Relaxed surfaces of ThLa2O4Te (P4/mmm)

Miller indices refer to the conventional cell with roughly a = 4.0 Å, c = 9.3 Å. A slab's termination, or an adsorbate's site, needn't be the most stable one. Unless it was free, the lattice is the bulk crystal's, which may come from another functional.

A (102) slab (8 La, 16 O, 4 Te and 4 Th atoms), relaxed in r2SCAN:
32
Lattice="4.0449 0 0 0 12.4454 0 0 0 26.649" pbc="T T F"
O 2.022 6.189 7.999
O 0 9.437 8.122
La 2.022 3.91 8.634
Te 0 1.05 8.664
Th 0 7.177 8.844
La 2.022 10.409 8.806
O 0 4.812 9.402
O 2.022 8.293 9.73
O 2.022 3.562 10.93
O 0 6.925 11.179
La 2.022 1.25 11.531
Te 0 10.78 11.718
Th 0 4.564 11.856
La 2.022 7.882 12.038
O 0 2.21 12.41
O 2.022 5.629 12.741
O 2.022 0.857 13.908
O 0 4.275 14.24
La 2.022 11.049 14.611
Th 0 1.922 14.793
Te 0 8.151 14.931
La 2.022 5.236 15.118
O 0 12.006 15.47
O 2.022 2.924 15.719
O 2.022 10.638 16.919
O 0 1.674 17.247
La 2.022 8.522 17.843
Th 0 11.754 17.805
La 2.022 2.576 18.015
Te 0 5.436 17.985
O 0 9.494 18.527
O 2.022 0.297 18.65

A (001) slab (8 La, 16 O, 4 Te and 4 Th atoms), relaxed in r2SCAN:
32
Lattice="5.7203 0 0 0 5.7203 0 0 0 34.5549" pbc="T T F"
Te 0 0 8.096
La 2.86 0 9.928
La 0 2.86 9.928
O 1.457 1.457 11.175
O 4.264 1.457 11.175
O 1.457 4.264 11.175
O 4.264 4.264 11.175
Th 0 0 12.531
Th 2.86 2.86 12.568
O 1.422 1.422 13.924
O 4.299 1.422 13.924
O 1.422 4.299 13.924
O 4.299 4.299 13.924
La 2.86 0 15.172
La 0 2.86 15.172
Te 0 0 17.287
Te 2.86 2.86 17.268
La 2.86 0 19.383
La 0 2.86 19.383
O 1.439 1.439 20.631
O 4.282 1.439 20.631
O 1.439 4.282 20.631
O 4.282 4.282 20.631
Th 0 0 21.987
Th 2.86 2.86 22.024
O 1.404 1.404 23.38
O 4.317 1.404 23.38
O 1.404 4.317 23.38
O 4.317 4.317 23.38
La 2.86 0 24.626
La 0 2.86 24.626
Te 2.86 2.86 26.459

A (103) slab (20 La, 40 O, 10 Te and 10 Th atoms), relaxed in r2SCAN:
80
Lattice="8.0898 0 0 0 15.3849 0 0 0 28.0725" pbc="T T F"
Te 0 3.345 7.77
O 2.004 8.275 8.195
O 6.086 8.275 8.195
La 1.938 5.96 8.355
La 6.152 5.96 8.355
O 0 11.408 8.993
O 4.045 11.367 8.958
O 4.045 6.508 9.168
Th 4.045 9.045 9.213
O 0 6.672 9.349
Th 0 9.094 9.266
La 2.035 12.219 9.844
La 6.055 12.219 9.844
O 2.032 9.944 10.327
O 6.057 9.944 10.327
Te 4.045 15.184 10.263
Te 0 15.074 10.378
O 2.034 4.991 10.47
O 6.056 4.991 10.47
La 1.957 2.55 10.689
La 6.133 2.55 10.689
O 4.045 8.23 11.39
O 0 8.302 11.486
O 4.045 3.346 11.6
Th 0 5.797 11.644
Th 4.045 5.763 11.581
O 0 3.384 11.736
La 2.033 9.014 12.482
La 6.057 9.014 12.482
O 2.017 6.648 12.671
O 6.073 6.648 12.671
Te 4.045 11.952 12.73
Te 0 11.898 12.781
O 2.012 1.806 12.933
O 6.078 1.806 12.933
La 2.012 14.825 13.137
La 6.078 14.825 13.137
O 4.045 5.017 13.846
O 0 5.048 13.915
Th 4.045 2.615 13.995
Th 0 2.631 14.078
O 0 0.23 14.227
O 4.045 0.198 14.158
La 2.033 5.807 14.936
La 6.057 5.807 14.936
O 2.033 3.441 15.14
O 6.057 3.441 15.14
Te 0 8.679 15.343
Te 4.045 8.733 15.292
O 2.028 13.983 15.401
O 6.062 13.983 15.401
La 2.012 11.617 15.591
La 6.078 11.617 15.591
O 4.045 1.863 16.336
Th 4.045 14.834 16.428
O 0 1.9 16.473
Th 0 14.868 16.492
O 4.045 12.329 16.586
O 0 12.401 16.682
La 2.088 2.697 17.384
La 6.001 2.697 17.384
O 2.011 0.256 17.603
O 6.079 0.256 17.603
Te 4.045 5.558 17.695
O 2.012 10.688 17.746
O 6.077 10.688 17.746
Te 0 5.447 17.81
La 2.01 8.412 18.229
La 6.079 8.412 18.229
O 4.045 13.96 18.724
Th 4.045 11.538 18.806
Th 0 11.586 18.859
O 0 14.123 18.904
O 4.045 9.224 19.08
O 0 9.265 19.115
La 2.107 14.671 19.717
La 5.983 14.671 19.717
O 2.041 12.357 19.878
O 6.049 12.357 19.878
Te 4.045 1.902 20.303

A (101) slab (12 La, 24 O, 6 Te and 6 Th atoms), relaxed in r2SCAN with the first 18 atoms held:
48
Lattice="8.0898 0 0 0 10.2861 0 0 0 26.7971" pbc="T T F"
Te 0 2.757 11.539
Te 4.045 2.757 11.539
O 0 9.165 12.08
O 4.045 9.165 12.08
La 2.022 0.026 12.571
La 6.067 0.026 12.571
O 2.022 5.841 12.858
O 6.067 5.841 12.858
Th 0 7.105 13.399
Th 4.045 7.105 13.399
O 2.022 8.369 13.939
O 6.067 8.369 13.939
La 2.022 3.898 14.226
La 6.067 3.898 14.226
O 0 5.045 14.717
O 4.045 5.045 14.717
Te 0 1.167 15.258
Te 4.045 1.167 15.258
Te 0 4.113 7.943
O 0 0.285 8.421
O 4.045 0.444 8.438
La 1.954 1.45 8.83
La 6.135 1.45 8.83
O 2.037 7.539 9.277
O 6.053 7.539 9.277
Th 0 8.656 9.755
Th 4.045 8.693 9.763
O 2.014 10.009 10.287
O 6.076 10.009 10.287
La 1.983 5.534 10.462
La 6.107 5.534 10.462
O 0 6.627 11.035
O 4.045 6.606 10.983
O 0 7.604 15.814
O 4.045 7.583 15.762
La 2.062 8.676 16.335
La 6.028 8.676 16.335
O 2.031 4.201 16.51
O 6.059 4.201 16.51
Th 0 5.516 17.034
Th 4.045 5.554 17.042
O 2.008 6.671 17.52
O 6.082 6.671 17.52
La 2.091 2.474 17.967
La 5.999 2.474 17.967
O 0 3.48 18.359
O 4.045 3.638 18.376
Te 4.045 10.097 18.854

A (100) slab (6 La, 12 O, 3 Te and 3 Th atoms), relaxed in r2SCAN:
24
Lattice="4.0449 0 0 0 9.4575 0 0 0 27.7747" pbc="T T F"
O 0 7.864 7.983
La 2.022 6.711 8.135
Te 0 4.673 9.783
O 2.022 1.032 9.859
O 2.022 7.843 9.993
Th 0 9.276 9.961
La 2.022 2.523 11.627
O 0 1.304 11.805
O 0 8.021 11.939
La 2.022 6.704 12.055
O 2.022 1.384 13.799
Th 0 0 13.887
Te 0 4.729 13.887
O 2.022 8.074 13.976
La 2.022 2.754 15.719
O 0 1.437 15.836
O 0 8.153 15.97
La 2.022 6.934 16.148
Th 0 0.181 17.814
O 2.022 1.614 17.781
O 2.022 8.426 17.915
Te 0 4.784 17.992
La 2.022 2.747 19.639
O 0 1.593 19.792

A (112) slab (10 La, 20 O, 5 Te and 5 Th atoms), relaxed in r2SCAN:
40
Lattice="5.7203 0 0 0 11.0529 0 0 0 27.6086" pbc="T T F"
La 0 0.584 8.059
O 1.336 9.982 8.51
O 4.384 9.982 8.51
Te 2.86 2.519 8.602
Th 0 8.143 9.224
O 1.358 6.336 9.536
O 4.362 6.336 9.536
La 0 4.524 9.934
La 2.86 10.379 10.249
O 1.416 8.615 10.976
O 4.305 8.615 10.976
Te 0 1.135 11.279
Th 2.86 6.618 11.325
O 1.429 4.714 11.833
O 4.291 4.714 11.833
La 2.86 2.935 12.39
La 0 8.854 12.863
O 1.424 7.039 13.35
O 4.296 7.039 13.35
Th 0 5.132 13.804
Te 2.86 10.658 13.804
O 1.424 3.224 14.259
O 4.296 3.224 14.259
La 0 1.409 14.746
La 2.86 7.329 15.218
O 1.429 5.55 15.776
O 4.291 5.55 15.776
Th 2.86 3.645 16.284
Te 0 9.128 16.33
O 1.416 1.649 16.633
O 4.305 1.649 16.633
La 2.86 10.937 17.359
La 0 5.74 17.675
O 1.358 3.928 18.073
O 4.362 3.928 18.073
Th 0 2.121 18.385
Te 2.86 7.745 19.007
O 1.336 0.281 19.099
O 4.384 0.281 19.099
La 0 9.679 19.55
